Relaxed point defects in GaV2O5 (P-1)

Each is one defect in a periodic cell, named by the atoms that it adds and removes. Nearby atoms may have rearranged, and its site needn't be the most stable one. Unless it was free, the lattice is the bulk crystal's, which may come from another functional.

One O vacancy (Ga24O119V48), relaxed in r2SCAN+U:
191
Lattice="-4.5401 -8.8681 -0.0022 -7.5317 8.87 0.0004 4.5232 11.6558 -18.3908" pbc="T T T"
V -4.625 11.628 -18.381
O -6.185 12.902 -18.271
O 3.09 12.892 -18.292
O -3.036 13.001 -18.325
O -0.021 13.015 -18.306
V -1.548 5.892 -17.905
V 1.49 5.884 -17.904
V -3.035 14.697 -17.938
V -0.005 14.715 -17.917
O -4.501 7.996 -17.623
O -1.527 7.99 -17.626
O 1.471 7.995 -17.619
O -3.029 16.849 -17.647
O -3.054 5.828 -16.73
O -4.508 14.714 -16.74
O -1.537 14.754 -16.737
O -0.03 5.783 -16.627
O -4.491 11.573 -16.382
O -1.508 11.584 -16.417
O 1.352 11.581 -16.368
Ga 1.52 8.542 -15.856
Ga -3.008 17.387 -15.865
Ga -4.516 8.544 -15.849
Ga -1.519 8.51 -15.83
O -6.047 9.493 -15.638
O -3.006 9.493 -15.587
O 3.034 9.556 -15.646
O -0.007 9.452 -15.549
V 0.007 11.421 -15.233
V -2.972 11.482 -15.165
V -5.903 11.406 -15.052
V -1.707 2.482 -14.85
V 0.003 5.589 -14.892
O -1.486 4.377 -14.824
Ga -3.019 5.623 -14.841
O -3.035 13.243 -14.81
O -6.033 13.312 -14.779
O -0.001 13.296 -14.755
Ga -4.509 14.522 -14.847
V -1.459 14.504 -14.848
O -1.527 7.032 -14.719
O -4.49 7.069 -14.734
O 1.522 7.058 -14.745
O -3.044 15.938 -14.727
O -7.5 11.005 -13.856
O -4.42 10.948 -13.791
O -1.534 10.994 -13.838
O 1.44 10.963 -13.713
O -6.097 6.013 -12.867
O -3.007 6.014 -12.87
O -0.042 5.97 -12.897
O -4.505 14.896 -12.882
O -1.523 -0.147 -12.783
Ga -7.565 7.436 -12.76
Ga -1.519 7.414 -12.75
V 1.445 7.432 -12.753
O -6.068 8.638 -12.832
O -0.021 8.622 -12.788
O -2.998 8.7 -12.758
V -4.594 7.443 -12.741
V -6.03 10.522 -12.403
V -3.03 10.451 -12.386
V -0.047 10.511 -12.337
V -1.53 1.551 -12.217
O -4.537 3.604 -11.974
O -1.525 3.555 -12.021
O -3.016 12.45 -11.999
O -6.022 12.476 -12.002
Ga -6.057 4.542 -11.751
Ga -3.021 4.548 -11.751
Ga -0.017 4.525 -11.751
Ga -4.511 13.428 -11.755
O -4.505 10.372 -11.182
O -2.995 1.461 -11.103
O -7.582 10.349 -11.132
O -1.548 10.378 -11.149
O -7.568 7.206 -10.861
O -4.559 7.206 -10.885
O -1.475 7.168 -10.863
O 1.534 7.168 -10.862
O -3.004 5.034 -9.95
O 0 5.031 -9.952
O -6.047 5.053 -9.951
O -4.515 13.929 -9.952
V -2.994 7.124 -9.677
V -9.045 7.199 -9.659
V -6.034 7.207 -9.692
V 0.011 7.2 -9.669
O -4.526 0.034 -9.286
O -6.042 8.917 -9.295
O -1.525 0.031 -9.243
O -3.016 8.968 -9.248
V -4.481 10.212 -9.195
V -1.532 10.218 -9.17
V -7.532 10.251 -9.162
V -3.03 1.389 -9.13
O -4.523 2.747 -9.108
O -1.518 2.743 -9.068
O -6.024 11.613 -9.131
O -3.009 11.63 -9.077
V -4.543 4.449 -8.728
V 1.509 4.432 -8.734
V -7.544 4.456 -8.723
V -1.496 4.458 -8.705
O -4.534 6.579 -8.455
O -3.028 -2.279 -8.443
O -7.542 6.598 -8.444
O -1.441 6.576 -8.418
O 0.026 4.436 -7.536
O -9.073 4.496 -7.535
O -6.026 4.461 -7.536
O -3.034 4.496 -7.531
O -5.996 1.301 -7.222
O -3.057 1.299 -7.205
O 0.023 1.309 -7.246
O -4.542 10.18 -7.231
Ga -7.52 7.138 -6.654
Ga -4.521 7.102 -6.663
Ga -3.024 -1.762 -6.645
Ga -1.479 7.135 -6.645
O -4.512 -0.779 -6.375
O -1.514 -0.804 -6.398
O -6.011 8.093 -6.435
O -3.01 8.055 -6.399
V -7.548 1.142 -6.004
V -4.562 1.204 -5.976
V -1.507 1.15 -6.022
V -6.032 10.091 -6.026
V -9 4.232 -5.652
O -7.527 3.039 -5.587
O -4.535 2.957 -5.611
O -1.49 3.028 -5.586
Ga -6.028 4.242 -5.639
V -2.97 4.222 -5.646
Ga 0.01 4.236 -5.633
O -6.023 11.835 -5.623
O -3.046 -3.227 -5.518
O -4.545 5.639 -5.526
O -7.497 5.684 -5.513
O -1.462 5.655 -5.533
O -7.452 9.572 -4.662
O -6 0.682 -4.597
O -3.07 0.698 -4.575
O -4.601 9.56 -4.612
O -4.518 -4.253 -3.674
O -9.066 4.621 -3.657
O -6.032 4.628 -3.669
O -3.063 4.594 -3.665
Ga -3.05 -2.846 -3.554
O -7.573 -1.641 -3.619
O -4.532 -1.568 -3.576
O -1.535 -1.645 -3.641
Ga -4.532 6.026 -3.56
O -6.05 7.291 -3.634
V -6.102 -2.835 -3.549
V -7.592 6.05 -3.515
V -5.955 9.089 -3.35
V -1.585 0.278 -3.336
V -7.556 0.248 -3.197
V -4.55 0.178 -3.188
O -10.588 2.177 -2.811
O -7.549 2.199 -2.837
O -4.548 2.168 -2.817
O -1.516 2.197 -2.794
Ga -9.07 3.12 -2.558
Ga -6.039 3.144 -2.564
Ga -4.55 -5.709 -2.538
Ga -3.045 3.124 -2.54
O -7.533 8.963 -2.124
O -9.107 0.119 -1.996
O -6.014 0.084 -1.96
O -3.06 0.091 -1.97
O -7.522 5.915 -1.757
O -6.036 -3.103 -1.662
O -3.055 -3.055 -1.662
O -4.527 5.833 -1.664
O -9.02 3.663 -0.788
O -6.046 3.668 -0.769
O -3.07 3.663 -0.77
O -4.544 -5.195 -0.745
V -7.565 -3.052 -0.475
V -4.537 -3.056 -0.464
V -9.056 5.78 -0.494
V -6.023 5.754 -0.479
V -0.021 0.02 -0.398
O -7.555 -1.353 -0.104
O -4.542 -1.358 -0.077
O -1.444 -1.252 -0.052
O -10.665 -1.246 -0.021
V -6.043 0.002 -0.022
V -2.983 0.012 -0.044
